Relaxed point defects in SnBi2Se4 (R-3m)

Each is one defect in a periodic cell, named by the atoms that it adds and removes. Nearby atoms may have rearranged, and its site needn't be the most stable one. Unless it was free, the lattice is the bulk crystal's, which may come from another functional.

One Se vacancy (Bi14Se27Sn7, charge +2), loosely relaxed in r2SCAN+rVV10:
48
Lattice="-10.419 3.6093 0 -2.0838 10.8278 0 0 -4.8123 -13.233" pbc="T T T"
Sn -2.083 6.012 -13.194
Se -8.311 0.025 -11.492
Se -2.084 3.588 -11.482
Se -4.187 7.226 -11.473
Se -4.168 -0.014 -11.429
Se -10.398 3.538 -11.358
Se -6.212 3.649 -11.364
Se -8.401 7.245 -11.334
Bi -10.418 1.39 -9.624
Bi -4.327 4.715 -9.634
Bi -10.258 8.342 -9.602
Bi -6.284 1.135 -9.481
Bi -2.136 1.263 -9.495
Bi -6.176 8.429 -9.483
Bi -8.33 4.819 -9.401
Se -2.031 -1.153 -7.952
Se -4.207 2.415 -7.957
Se -8.357 2.387 -7.93
Se -6.209 6.001 -7.935
Se -10.413 6.052 -7.943
Se -8.306 9.579 -7.941
Se -4.175 -0.005 -5.289
Se -10.427 3.614 -5.279
Se -6.266 3.597 -5.288
Se -2.095 3.621 -5.282
Se -8.349 7.208 -5.293
Se -4.154 7.194 -5.304
Se -10.45 10.803 -5.292
Bi -8.335 4.821 -3.762
Bi -4.176 4.81 -3.758
Bi -6.244 8.417 -3.758
Bi -2.071 8.408 -3.751
Bi -6.255 1.195 -3.743
Bi -2.083 1.204 -3.747
Bi -10.417 8.416 -3.725
Se -4.153 2.401 -1.763
Se -6.258 6.013 -1.752
Se -2.08 6.038 -1.757
Se -8.332 9.624 -1.779
Se -8.343 2.368 -1.728
Se -10.389 6.024 -1.724
Se -4.207 9.648 -1.729
Sn -8.335 7.182 -0.094
Sn -10.456 10.868 -0.098
Sn -6.213 10.851 -0.106
Sn -2.124 3.588 -0.003
Sn -6.246 3.666 -0.011
Sn -4.13 7.187 -0.006

One Se vacancy (Bi14Se27Sn7, charge -2), loosely relaxed in r2SCAN+rVV10:
48
Lattice="-10.419 3.6093 0 -2.0838 10.8278 0 0 -4.8123 -13.233" pbc="T T T"
Se -2.076 -3.469 -11.581
Se -8.333 0.016 -11.457
Se -6.145 3.61 -11.541
Se -8.415 7.187 -11.503
Se -4.161 0.037 -11.449
Se -10.377 3.66 -11.437
Se -2.047 3.656 -11.434
Bi -8.31 4.82 -9.591
Bi -10.376 8.42 -9.557
Bi -6.288 8.433 -9.587
Bi -10.394 1.243 -9.54
Bi -6.245 1.232 -9.54
Bi -2.061 1.213 -9.537
Bi -4.143 4.888 -9.506
Se -2.072 -1.173 -7.996
Se -8.317 2.434 -7.974
Se -4.141 2.474 -7.999
Se -10.368 6.035 -7.996
Se -6.229 6.081 -7.975
Se -2.062 6.072 -7.98
Se -8.298 9.676 -7.976
Se -4.169 0.002 -5.256
Se -6.326 3.547 -5.254
Se -2.07 3.574 -5.337
Se -4.264 7.308 -5.336
Se -10.428 3.571 -5.199
Se -8.394 7.198 -5.189
Se -10.487 10.78 -5.17
Bi -3.916 4.999 -3.758
Bi -2.009 1.14 -3.733
Bi -6.246 1.254 -3.708
Bi -8.386 4.692 -3.734
Bi -10.502 8.403 -3.69
Bi -6.289 8.419 -3.703
Bi -2.155 7.678 -3.375
Se -8.31 2.373 -1.721
Se -4.131 2.487 -1.741
Se -10.434 6.016 -1.716
Se -6.182 6.045 -1.728
Se -8.378 9.621 -1.75
Se -4.187 9.623 -1.736
Sn -6.279 3.571 -0.083
Sn -8.263 7.219 -0.056
Sn -10.681 10.711 -0.076
Sn -6.262 10.843 -0.084
Sn -10.41 3.619 -0.022
Sn -2.094 3.73 -0.007
Sn -4.057 7.17 -0.008

One Bi vacancy (Bi13Se28Sn7, charge -3), relaxed in r2SCAN+rVV10:
48
Lattice="-10.419 3.6093 0 -2.0838 10.8278 0 0 -4.8123 -13.233" pbc="T T T"
Sn -2.093 -1.192 -13.188
Sn -8.408 2.416 -13.154
Sn -4.165 2.401 -13.197
Sn -10.435 6.012 -13.174
Sn -6.251 6.012 -13.231
Sn -12.467 9.568 -13.165
Sn -6.206 -1.144 -13.146
Se -8.323 0.001 -11.534
Se -4.174 0.012 -11.512
Se -10.413 3.579 -11.511
Se -6.239 3.605 -11.51
Se -2.068 3.645 -11.531
Se -8.342 7.195 -11.509
Se -4.17 7.234 -11.5
Bi -10.504 1.244 -9.472
Bi -6.177 1.256 -9.465
Bi -4.176 4.691 -9.455
Bi -8.446 4.874 -9.462
Bi -10.411 8.339 -9.476
Bi -6.135 8.48 -9.466
Se -2.055 -1.213 -8
Se -8.365 2.427 -7.972
Se -4.171 2.391 -8.007
Se -10.429 6.034 -8.018
Se -6.246 6.025 -7.995
Se -2.068 5.969 -7.974
Se -8.29 9.654 -7.975
Se -4.175 -0.001 -5.286
Se -10.43 3.615 -5.281
Se -6.295 3.614 -5.265
Se -2.082 3.583 -5.287
Se -8.331 7.212 -5.276
Se -4.191 7.185 -5.279
Se -10.434 10.842 -5.289
Bi -6.256 1.2 -3.703
Bi -2.083 1.212 -3.705
Bi -8.34 4.813 -3.695
Bi -4.18 4.819 -3.706
Bi -10.419 8.403 -3.709
Bi -6.243 8.419 -3.702
Bi -2.073 8.424 -3.711
Se -8.36 2.383 -1.812
Se -4.159 2.387 -1.798
Se -6.21 6 -1.81
Se -2.081 6.021 -1.816
Se -10.436 6.071 -1.825
Se -8.331 9.643 -1.809
Se -4.176 9.614 -1.798

One Sn vacancy (Bi14Se28Sn6, charge -2), relaxed in r2SCAN+rVV10:
48
Lattice="-10.419 3.6093 0 -2.0838 10.8278 0 0 -4.8123 -13.233" pbc="T T T"
Sn -2.053 -1.271 -13.22
Sn -6.326 -1.2 -13.229
Se -8.322 0.005 -11.478
Se -4.159 -0.007 -11.479
Se -10.415 3.601 -11.484
Se -6.245 3.614 -11.485
Se -2.087 3.583 -11.468
Se -8.333 7.215 -11.484
Se -4.168 7.218 -11.471
Bi -10.43 1.199 -9.554
Bi -6.294 1.164 -9.588
Bi -2.096 1.263 -9.573
Bi -4.156 4.804 -9.568
Bi -10.412 8.443 -9.573
Bi -6.184 8.41 -9.585
Bi -8.33 4.818 -9.533
Se -2.053 -1.219 -7.989
Se -8.33 2.419 -7.987
Se -4.148 2.426 -7.996
Se -10.393 6.044 -7.995
Se -6.228 6.011 -7.988
Se -2.064 6.013 -7.993
Se -8.337 9.629 -8.007
Se -6.265 3.611 -5.253
Se -4.165 7.204 -5.254
Se -10.441 10.844 -5.252
Se -4.16 -0.005 -5.235
Se -10.431 3.61 -5.249
Se -2.101 3.578 -5.245
Se -8.348 7.197 -5.245
Bi -6.312 1.217 -3.657
Bi -2.086 1.181 -3.669
Bi -8.344 4.82 -3.672
Bi -4.169 4.806 -3.708
Bi -10.402 8.362 -3.668
Bi -2.07 8.423 -3.69
Bi -6.204 8.462 -3.652
Se -8.329 2.405 -1.767
Se -4.163 2.408 -1.757
Se -10.406 6.04 -1.776
Se -6.249 6.009 -1.757
Se -2.08 6.021 -1.757
Se -8.332 9.629 -1.762
Se -4.173 9.618 -1.763
Sn -8.378 7.165 -0.011
Sn -4.121 7.274 -0.001
Sn -6.177 10.823 -0.015
Sn -10.451 10.899 -0.016

One interstitial Se atom (Bi14Se29Sn7, charge -2), loosely relaxed in r2SCAN+rVV10:
50
Lattice="-10.419 3.6093 0 -2.0838 10.8278 0 0 -4.8123 -13.233" pbc="T T T"
Sn -2.178 -1.168 -13.203
Sn -6.238 -1.124 -13.213
Sn -10.304 6.043 -13.16
Se -4.327 0.43 -11.88
Se -3.975 6.773 -11.796
Se -8.383 0.011 -11.588
Se -6.312 3.633 -11.571
Se -2.007 3.483 -11.517
Se -10.423 3.602 -11.547
Se -8.287 7.291 -11.512
Se -3.203 -1.802 -10.127
Bi -4.154 4.714 -9.668
Bi -6.302 1.179 -9.606
Bi -8.337 4.843 -9.611
Bi -10.431 8.405 -9.623
Bi -0.294 -2.373 -9.533
Bi -2.143 0.935 -9.478
Se -8.34 2.394 -8.147
Se -2.175 6.012 -8.085
Se -10.406 6.065 -8.075
Se -4.175 2.298 -8.049
Se -6.208 5.677 -7.994
Se -8.585 9.73 -7.972
Bi -5.967 8.538 -7.618
Se -1.388 -0.877 -7.431
Se -2.102 3.718 -5.38
Se -4.137 -0.026 -5.336
Se -6.27 3.595 -5.266
Se -8.311 7.203 -5.294
Se -10.492 10.882 -5.3
Se -4.137 7.233 -5.24
Se -10.195 3.695 -5.116
Bi -2.032 1.271 -3.764
Bi -10.434 8.447 -3.763
Bi -6.268 1.211 -3.739
Bi -4.122 4.789 -3.728
Bi -6.239 8.48 -3.668
Bi -2.01 8.465 -3.667
Bi -8.201 4.868 -3.629
Se -4.207 9.861 -1.986
Se -8.178 2.306 -1.892
Se -4.142 2.433 -1.861
Se -8.351 9.607 -1.865
Se -2.066 5.962 -1.792
Se -10.478 6.07 -1.804
Se -6.178 6.11 -1.776
Sn -4.138 7.397 -0.166
Sn -12.432 14.351 -0.114
Sn -8.361 7.21 -0.044
Sn -6.258 10.842 -0.032

One interstitial Se atom (Bi14Se29Sn7, charge -1, atomic moments summing to 0.7 μB), loosely relaxed in r2SCAN+rVV10:
50
Lattice="-10.419 3.6093 0 -2.0838 10.8278 0 0 -4.8123 -13.233" pbc="T T T"
Sn -10.322 6.056 -13.183
Se -4.285 0.329 -11.936
Se -4.025 6.931 -11.719
Se -8.362 0.017 -11.55
Se -6.262 3.607 -11.584
Se -2.06 3.508 -11.547
Se -10.423 3.613 -11.545
Se -8.276 7.289 -11.531
Se -3.355 -1.544 -9.999
Bi -4.142 4.76 -9.672
Bi -6.248 1.162 -9.627
Bi -8.325 4.86 -9.637
Bi -10.42 8.408 -9.627
Bi -10.551 1.234 -9.541
Bi -2.099 1 -9.407
Se -8.299 2.382 -8.162
Se -2.129 6.009 -8.083
Se -10.333 6.084 -8.051
Se -4.159 2.347 -8.045
Se -6.217 5.679 -7.981
Se -8.641 9.749 -7.944
Se -1.397 -0.956 -7.45
Bi -6.097 8.501 -7.546
Se -2.084 3.652 -5.372
Se -4.134 0.002 -5.319
Se -6.277 3.567 -5.285
Se -8.312 7.212 -5.281
Se -4.152 7.194 -5.253
Se -10.485 10.855 -5.31
Se -10.238 3.679 -5.216
Bi -2.021 1.258 -3.763
Bi -4.139 4.767 -3.752
Bi -10.427 8.442 -3.757
Bi -6.285 1.202 -3.731
Bi -8.228 4.837 -3.661
Bi -2.021 8.441 -3.705
Bi -6.234 8.473 -3.661
Se -8.241 2.321 -1.9
Se -4.174 9.768 -1.912
Se -4.148 2.41 -1.848
Se -2.077 5.999 -1.823
Se -10.449 6.055 -1.825
Se -6.181 6.099 -1.814
Se -8.345 9.598 -1.842
Sn -4.169 7.34 -0.199
Sn -6.249 3.65 -0.031
Sn -2.112 3.624 -0.048
Sn -8.364 7.226 -0.029
Sn -6.255 10.848 -0.024
Sn -12.475 14.378 -0.034

One interstitial Bi atom (Bi15Se28Sn7, charge +3), relaxed in r2SCAN+rVV10:
50
Lattice="-10.419 3.6093 0 -2.0838 10.8278 0 0 -4.8123 -13.233" pbc="T T T"
Sn -8.355 2.41 -13.175
Se -8.31 -0.022 -11.472
Se -4.173 0.032 -11.546
Se -10.454 3.609 -11.487
Se -6.251 3.65 -11.48
Se -2.075 3.62 -11.455
Se -8.371 7.189 -11.52
Se -4.121 7.205 -11.537
Bi -6.246 8.44 -9.988
Bi -6.227 1.344 -9.587
Bi -8.465 4.761 -9.551
Bi -10.32 1.119 -9.544
Bi -2.105 1.292 -9.539
Bi -4.101 4.812 -9.548
Bi -10.447 8.376 -9.531
Se -2.028 -1.198 -8.122
Se -6.281 5.977 -8.136
Se -8.325 9.701 -8.131
Se -8.317 2.402 -7.97
Se -4.156 2.446 -7.96
Se -10.441 6.016 -7.942
Se -2.049 6.005 -7.95
Bi -6.248 8.422 -6.622
Se -10.395 3.614 -5.298
Se -6.26 3.573 -5.279
Se -2.101 3.617 -5.27
Se -10.454 10.844 -5.289
Se -4.136 0.039 -5.103
Se -4.177 7.149 -5.105
Se -8.388 7.219 -5.121
Bi -6.317 1.207 -3.691
Bi -1.952 1.259 -3.69
Bi -8.311 4.733 -3.704
Bi -4.19 4.674 -3.65
Bi -10.515 8.509 -3.697
Bi -2.053 8.474 -3.705
Bi -6.253 8.41 -3.251
Se -8.342 2.401 -1.785
Se -4.168 2.369 -1.759
Se -10.383 6.019 -1.753
Se -2.107 6.042 -1.767
Se -6.244 5.986 -1.691
Se -8.383 9.642 -1.702
Se -4.131 9.658 -1.717
Sn -2.062 3.609 -0.066
Sn -6.238 3.576 0.001
Sn -10.335 3.67 -0.007
Sn -4.178 7.256 -0.006
Sn -10.5 10.771 0.001
Sn -6.252 10.829 -0.001

One interstitial Sn atom (Bi14Se28Sn8, charge +4), relaxed in r2SCAN+rVV10:
50
Lattice="-10.419 3.6093 0 -2.0838 10.8278 0 0 -4.8123 -13.233" pbc="T T T"
Sn -4.175 2.444 -13.22
Sn -8.351 2.403 -13.147
Se -4.184 0.057 -11.556
Se -8.316 -0.014 -11.46
Se -10.44 3.609 -11.478
Se -6.243 3.638 -11.451
Se -8.386 7.196 -11.543
Se -4.11 7.183 -11.535
Se -2.076 3.61 -11.414
Bi -6.256 8.448 -9.999
Bi -10.325 1.117 -9.563
Bi -6.201 1.364 -9.567
Bi -8.472 4.803 -9.555
Bi -2.153 1.266 -9.505
Bi -4.08 4.859 -9.532
Bi -10.449 8.343 -9.508
Se -2.139 -1.284 -8.083
Se -6.262 6.115 -8.113
Se -8.206 9.609 -8.101
Se -8.327 2.429 -7.999
Se -4.159 2.469 -7.94
Se -10.46 6.001 -7.929
Se -2.032 6.02 -7.939
Sn -6.25 8.422 -6.619
Se -10.377 3.63 -5.311
Se -6.259 3.552 -5.299
Se -10.468 10.828 -5.299
Se -2.09 3.591 -5.241
Se -8.278 7.303 -5.156
Se -4.155 -0.095 -5.125
Se -4.295 7.237 -5.138
Bi -6.336 1.162 -3.707
Bi -1.946 1.219 -3.684
Bi -4.214 4.655 -3.671
Bi -8.263 4.755 -3.734
Bi -10.511 8.511 -3.677
Bi -2.05 8.506 -3.731
Bi -6.244 8.401 -3.239
Se -8.341 2.41 -1.825
Se -4.176 2.382 -1.788
Se -10.398 6.02 -1.762
Se -2.101 6.034 -1.78
Se -6.231 5.961 -1.683
Se -8.393 9.665 -1.705
Se -4.115 9.651 -1.696
Sn -2.067 3.616 -0.094
Sn -6.242 3.576 -0.019
Sn -10.352 3.677 -0.002
Sn -10.485 10.765 -0.003
Sn -6.251 10.829 -0.002

One interstitial Sn atom (Bi14Se28Sn8, charge +2), relaxed in r2SCAN+rVV10:
50
Lattice="-10.419 3.6093 0 -2.0838 10.8278 0 0 -4.8123 -13.233" pbc="T T T"
Sn -6.234 -1.227 -13.23
Sn -8.354 2.411 -13.199
Sn -10.484 5.978 -13.23
Se -8.307 -0.023 -11.494
Se -4.171 0.012 -11.528
Se -10.445 3.608 -11.495
Se -6.26 3.645 -11.486
Se -2.073 3.622 -11.48
Se -8.357 7.2 -11.505
Se -4.139 7.215 -11.52
Bi -6.246 8.437 -9.907
Bi -6.24 1.308 -9.581
Bi -10.34 1.149 -9.546
Bi -2.072 1.282 -9.543
Bi -8.422 4.759 -9.544
Bi -4.126 4.796 -9.549
Bi -10.451 8.412 -9.539
Se -2.007 -1.179 -8.12
Se -6.271 5.956 -8.116
Se -8.349 9.7 -8.118
Se -8.315 2.395 -7.967
Se -4.152 2.428 -7.97
Se -10.423 6.031 -7.957
Se -2.068 6.014 -7.96
Sn -6.245 8.421 -6.621
Se -10.41 3.602 -5.284
Se -6.263 3.589 -5.27
Se -2.103 3.622 -5.272
Se -10.438 10.837 -5.278
Se -4.147 0.053 -5.123
Se -8.403 7.207 -5.123
Se -4.158 7.152 -5.116
Bi -6.292 1.222 -3.69
Bi -1.994 1.259 -3.697
Bi -8.342 4.741 -3.7
Bi -4.177 4.707 -3.656
Bi -2.049 8.442 -3.696
Bi -10.497 8.483 -3.694
Bi -6.252 8.413 -3.327
Se -8.345 2.402 -1.763
Se -4.158 2.373 -1.755
Se -10.393 6.022 -1.75
Se -6.246 6.003 -1.708
Se -2.109 6.046 -1.748
Se -8.368 9.634 -1.72
Se -4.143 9.646 -1.728
Sn -2.064 3.609 -0.042
Sn -10.352 3.65 -0.009
Sn -4.181 7.246 -0.005
Sn -6.252 10.828 -0.001

One interstitial Sn atom (Bi14Se28Sn8, charge +3, atomic moments summing to 0.7 μB), relaxed in r2SCAN+rVV10:
50
Lattice="-10.419 3.6093 0 -2.0838 10.8278 0 0 -4.8123 -13.233" pbc="T T T"
Sn -8.354 2.407 -13.167
Sn -4.178 2.439 -13.226
Se -8.311 -0.013 -11.476
Se -4.178 0.039 -11.547
Se -10.443 3.609 -11.488
Se -6.251 3.642 -11.469
Se -8.376 7.195 -11.529
Se -4.119 7.193 -11.532
Se -2.076 3.615 -11.445
Bi -6.253 8.442 -9.961
Bi -10.334 1.134 -9.555
Bi -6.219 1.336 -9.576
Bi -8.448 4.783 -9.551
Bi -2.115 1.274 -9.525
Bi -4.102 4.831 -9.543
Bi -10.452 8.375 -9.527
Se -2.082 -1.237 -8.11
Se -6.269 6.042 -8.122
Se -8.272 9.651 -8.121
Se -8.321 2.413 -7.982
Se -4.154 2.449 -7.957
Se -10.444 6.017 -7.943
Se -2.048 6.018 -7.95
Sn -6.25 8.423 -6.619
Se -10.392 3.613 -5.296
Se -6.262 3.571 -5.282
Se -2.096 3.607 -5.259
Se -10.453 10.831 -5.289
Se -4.148 -0.022 -5.118
Se -4.228 7.195 -5.117
Se -8.335 7.257 -5.13
Bi -6.314 1.189 -3.696
Bi -1.97 1.238 -3.689
Bi -8.3 4.748 -3.714
Bi -4.197 4.682 -3.663
Bi -10.503 8.495 -3.686
Bi -2.049 8.474 -3.712
Bi -6.247 8.406 -3.278
Se -8.341 2.405 -1.794
Se -4.167 2.377 -1.77
Se -10.394 6.021 -1.752
Se -2.107 6.034 -1.763
Se -6.238 5.981 -1.692
Se -8.383 9.654 -1.707
Se -4.125 9.653 -1.709
Sn -2.064 3.613 -0.073
Sn -6.239 3.581 -0.012
Sn -10.351 3.666 -0.006
Sn -10.484 10.776 0
Sn -6.251 10.829 -0.002

Se in place of one Bi atom (Bi13Se29Sn7, charge +1), loosely relaxed in r2SCAN+rVV10:
49
Lattice="-10.419 3.6093 0 -2.0838 10.8278 0 0 -4.8123 -13.233" pbc="T T T"
Sn -6.223 -1.196 -13.231
Sn -2.076 -1.192 -13.21
Sn -8.349 2.429 -13.228
Sn -4.168 2.394 -13.218
Sn -10.429 6.018 -13.221
Sn -6.257 6.013 -13.223
Se -8.334 -0.007 -11.423
Se -4.136 0.012 -11.429
Se -10.46 3.638 -11.414
Se -6.275 3.602 -11.438
Se -2.091 3.554 -11.414
Se -8.325 7.234 -11.438
Se -4.156 7.193 -11.45
Bi -6.233 1.148 -9.55
Se -2.087 1.237 -9.493
Bi -10.39 1.262 -9.533
Bi -8.324 4.775 -9.544
Bi -4.14 4.856 -9.546
Bi -10.48 8.426 -9.542
Bi -6.291 8.435 -9.537
Se -2.062 -0.927 -8.087
Se -3.908 2.28 -8.089
Se -10.635 5.89 -8.061
Se -8.287 2.403 -7.962
Se -6.237 6.022 -7.964
Se -2.09 6.054 -7.966
Se -8.35 9.594 -7.96
Se -4.187 -0.012 -5.254
Se -10.428 3.594 -5.256
Se -6.229 3.582 -5.286
Se -2.106 3.609 -5.257
Se -8.384 7.19 -5.288
Se -4.177 7.248 -5.28
Se -10.432 10.811 -5.262
Bi -6.25 1.2 -3.71
Bi -2.083 1.19 -3.708
Bi -8.329 4.799 -3.715
Bi -4.16 4.809 -3.719
Bi -10.422 8.422 -3.715
Bi -6.27 8.415 -3.725
Bi -2.083 8.418 -3.706
Se -4.171 9.622 -1.752
Se -8.318 2.414 -1.736
Se -4.168 2.422 -1.749
Se -10.42 5.978 -1.737
Se -6.274 6.031 -1.734
Se -2.087 6.014 -1.733
Se -8.341 9.613 -1.743
Sn -2.099 10.807 0

Bi in place of one Se atom (Bi15Se27Sn7, charge -1), relaxed in r2SCAN+rVV10:
49
Lattice="-10.419 3.6093 0 -2.0838 10.8278 0 0 -4.8123 -13.233" pbc="T T T"
Sn -8.334 2.401 -13.217
Sn -10.424 6.009 -13.224
Sn -6.256 6.014 -13.216
Sn -12.497 9.623 -13.227
Se -8.279 7.195 -11.563
Se -8.351 -0.027 -11.492
Se -4.166 0.008 -11.504
Se -6.292 3.561 -11.545
Se -2.077 3.613 -11.498
Se -10.443 3.68 -11.548
Se -4.157 7.216 -11.502
Bi -6.261 1.208 -9.554
Bi -2.085 1.207 -9.552
Bi -8.341 4.814 -9.557
Bi -6.267 8.424 -9.552
Bi -10.432 1.164 -9.454
Bi -4.138 4.836 -9.456
Bi -10.454 8.423 -9.449
Se -2.103 -1.181 -7.988
Se -8.303 2.443 -7.991
Se -4.172 2.391 -7.991
Se -10.393 5.973 -7.968
Se -6.277 6.03 -7.987
Se -8.292 9.643 -7.986
Bi -2.071 6.018 -7.505
Se -4.183 -0.004 -5.282
Se -10.436 3.588 -5.291
Se -6.257 3.61 -5.286
Se -2.093 3.595 -5.281
Se -8.354 7.223 -5.284
Se -4.198 7.232 -5.266
Se -10.423 10.822 -5.276
Bi -6.227 1.214 -3.714
Bi -2.079 1.172 -3.713
Bi -8.336 4.802 -3.725
Bi -4.168 4.812 -3.705
Bi -10.4 8.404 -3.7
Bi -6.284 8.437 -3.696
Bi -2.088 8.437 -3.695
Se -8.331 2.441 -1.812
Se -4.166 2.412 -1.799
Se -10.438 6.004 -1.812
Se -6.262 6.019 -1.797
Se -2.089 6.015 -1.795
Se -8.331 9.63 -1.791
Se -4.15 9.613 -1.816
Sn -6.266 3.594 -0.005
Sn -2.071 3.601 -0.003
Sn -4.172 7.234 -0.006

Sn in place of one Se atom (Bi14Se27Sn8, charge -2), relaxed in r2SCAN+rVV10:
49
Lattice="-10.419 3.6093 0 -2.0838 10.8278 0 0 -4.8123 -13.233" pbc="T T T"
Sn -6.275 -1.226 -13.232
Sn -8.32 2.405 -13.198
Sn -10.42 5.987 -13.217
Sn -6.263 6.027 -13.2
Sn -12.495 9.624 -13.222
Se -10.433 3.663 -11.552
Se -8.298 7.194 -11.567
Se -8.337 -0.025 -11.505
Se -4.164 0.008 -11.516
Se -6.276 3.577 -11.541
Se -2.073 3.604 -11.513
Se -4.162 7.226 -11.515
Bi -6.256 1.224 -9.559
Bi -2.079 1.193 -9.561
Bi -8.341 4.812 -9.555
Bi -6.288 8.429 -9.553
Bi -10.435 1.094 -9.382
Bi -4.067 4.869 -9.377
Bi -10.526 8.454 -9.362
Se -2.123 -1.189 -7.993
Se -8.284 2.438 -7.989
Se -4.146 2.383 -7.989
Se -10.4 5.958 -7.96
Se -6.282 6.043 -7.991
Se -8.293 9.668 -7.99
Sn -2.073 6.026 -7.401
Se -4.182 -0.009 -5.287
Se -10.436 3.582 -5.295
Se -6.251 3.606 -5.291
Se -2.089 3.628 -5.328
Se -8.357 7.226 -5.285
Se -4.192 7.226 -5.305
Se -10.459 10.802 -5.328
Bi -6.247 1.194 -3.736
Bi -2.084 1.199 -3.735
Bi -8.334 4.795 -3.721
Bi -4.163 4.819 -3.721
Bi -10.401 8.412 -3.709
Bi -6.273 8.429 -3.703
Bi -2.098 8.43 -3.699
Se -8.335 2.44 -1.825
Se -4.159 2.411 -1.819
Se -10.433 5.999 -1.823
Se -6.258 6.005 -1.812
Se -2.094 6.023 -1.806
Se -8.33 9.637 -1.806
Se -4.144 9.614 -1.829
Sn -2.071 3.591 -0.006
Sn -4.166 7.256 -0.002

Sn in place of one Se atom (Bi14Se27Sn8, charge -1, atomic moments summing to 0.7 μB), relaxed in r2SCAN+rVV10:
49
Lattice="-10.419 3.6093 0 -2.0838 10.8278 0 0 -4.8123 -13.233" pbc="T T T"
Sn -10.41 -1.205 -13.227
Sn -8.323 2.388 -13.198
Sn -10.423 5.984 -13.214
Sn -6.259 6.02 -13.202
Se -8.363 -0.015 -11.492
Se -4.164 0.022 -11.509
Se -6.273 3.566 -11.528
Se -2.067 3.6 -11.516
Se -10.451 3.658 -11.536
Se -8.305 7.218 -11.542
Se -4.166 7.224 -11.514
Bi -6.27 1.204 -9.572
Bi -2.099 1.215 -9.569
Bi -8.336 4.809 -9.572
Bi -6.265 8.416 -9.569
Bi -10.449 1.155 -9.365
Bi -4.116 4.846 -9.347
Bi -10.459 8.406 -9.307
Se -2.118 -1.161 -7.983
Se -4.191 2.379 -7.979
Se -8.305 2.454 -7.992
Se -6.289 6.031 -7.978
Se -8.276 9.638 -7.974
Se -10.386 5.945 -7.948
Sn -2.07 6.041 -7.44
Se -4.184 -0.008 -5.293
Se -10.427 3.589 -5.295
Se -6.254 3.613 -5.289
Se -2.092 3.66 -5.344
Se -8.352 7.223 -5.29
Se -4.132 7.192 -5.343
Se -10.477 10.789 -5.334
Bi -6.238 1.206 -3.734
Bi -2.077 1.176 -3.738
Bi -8.325 4.801 -3.717
Bi -4.157 4.816 -3.724
Bi -10.404 8.411 -3.707
Bi -6.281 8.424 -3.725
Bi -2.082 8.43 -3.71
Se -8.321 2.435 -1.818
Se -4.182 2.405 -1.824
Se -10.439 6.008 -1.815
Se -6.258 6.027 -1.808
Se -2.087 6.021 -1.799
Se -8.316 9.623 -1.836
Se -4.153 9.644 -1.837
Sn -6.282 3.604 -0.004
Sn -2.075 3.576 -0.008
Sn -4.156 7.263 -0.009

Bi in place of one Sn atom (Bi33Se64Sn15, charge +1), relaxed in r2SCAN+rVV10:
112
Lattice="8.3352 -4.8123 -13.233 0 9.6247 -13.233 8.3352 4.8123 13.233" pbc="T T T"
Se 8.328 4.806 -21.193
Se 8.34 2.407 -18.509
Se 6.254 6.022 -18.512
Se 10.432 6.024 -18.508
Bi 8.339 0.021 -16.973
Bi 4.194 7.205 -16.975
Bi 12.488 7.207 -16.971
Bi 6.247 3.603 -16.943
Bi 10.432 3.602 -16.944
Bi 8.34 7.227 -16.944
Se 8.329 -2.429 -14.978
Se 6.246 1.204 -15.005
Se 10.41 1.204 -15.006
Se 4.162 4.817 -15.006
Se 8.329 4.815 -15.009
Se 12.496 4.818 -15.005
Se 2.06 8.435 -14.981
Se 6.243 8.423 -15.006
Se 10.414 8.425 -15.006
Se 14.607 8.44 -14.974
Bi 8.334 -4.812 -13.231
Sn 6.235 -1.177 -13.233
Sn 8.334 2.413 -13.23
Sn 12.501 2.406 -13.233
Sn 6.255 6.012 -13.23
Sn 10.411 6.012 -13.23
Sn 14.567 5.989 -13.235
Se 8.34 -0.002 -11.462
Se 6.254 3.606 -11.46
Se 10.424 3.607 -11.459
Se 4.173 7.215 -11.462
Se 8.34 7.217 -11.459
Se 12.506 7.216 -11.461
Bi 8.328 -2.399 -9.506
Bi 6.248 1.212 -9.514
Bi 10.408 1.212 -9.515
Bi 4.169 4.812 -9.515
Bi 8.328 4.813 -9.511
Bi 12.487 4.814 -9.514
Bi 2.082 8.418 -9.505
Bi 6.249 8.415 -9.515
Bi 10.406 8.416 -9.513
Bi 14.573 8.419 -9.505
Se 6.244 -1.208 -7.962
Se 10.413 -1.208 -7.962
Se 4.159 2.4 -7.962
Se 8.328 2.4 -7.959
Se 12.494 2.401 -7.962
Se 2.078 6.009 -7.961
Se 6.244 6.01 -7.959
Se 10.411 6.01 -7.959
Se 14.578 6.009 -7.961
Se 4.162 9.617 -7.96
Se 8.326 9.62 -7.962
Se 12.494 9.618 -7.96
Se 4.174 0.007 -5.273
Se 8.342 0.004 -5.272
Se 12.506 0.007 -5.273
Se 2.089 3.616 -5.272
Se 6.255 3.615 -5.275
Se 10.423 3.615 -5.275
Se 14.589 3.615 -5.272
Se 4.172 7.224 -5.271
Se 8.338 7.225 -5.275
Se 12.508 7.224 -5.272
Se 6.255 10.833 -5.271
Se 10.424 10.833 -5.271
Bi 2.094 1.205 -3.727
Bi 6.262 1.209 -3.72
Bi 10.418 1.21 -3.718
Bi 14.585 1.206 -3.727
Bi 4.18 4.811 -3.72
Bi 8.338 4.812 -3.723
Bi 12.497 4.812 -3.719
Bi 6.258 8.413 -3.719
Bi 10.419 8.412 -3.719
Bi 8.34 12.024 -3.727
Se 4.162 2.409 -1.772
Se 8.328 2.408 -1.774
Se 12.495 2.409 -1.771
Se 6.243 6.018 -1.774
Se 10.412 6.019 -1.773
Se 8.327 9.626 -1.771
Sn 4.196 0.001 -0.001
Sn 8.333 0 0
Sn 12.47 -0.001 0
Sn 2.098 3.635 0
Sn 6.255 3.612 -0.003
Sn 10.411 3.613 -0.003
Sn 8.332 7.211 -0.003
Sn 12.5 7.219 0
Sn 10.431 10.802 0.001
Se 2.061 1.185 1.742
Se 14.61 1.188 1.748
Se 8.339 12.053 1.745
Se 6.254 1.201 1.774
Se 10.425 1.201 1.773
Se 4.171 4.807 1.773
Se 8.338 4.809 1.776
Se 12.506 4.807 1.773
Se 6.257 8.42 1.773
Se 10.42 8.42 1.773
Bi 4.18 2.418 3.739
Bi 8.328 2.397 3.71
Bi 12.473 2.419 3.742
Bi 6.234 6.023 3.71
Bi 10.42 6.021 3.71
Bi 8.327 9.604 3.741
Se 6.236 3.601 5.275
Se 10.414 3.602 5.279
Se 8.327 7.218 5.276
Se 8.34 4.818 7.96
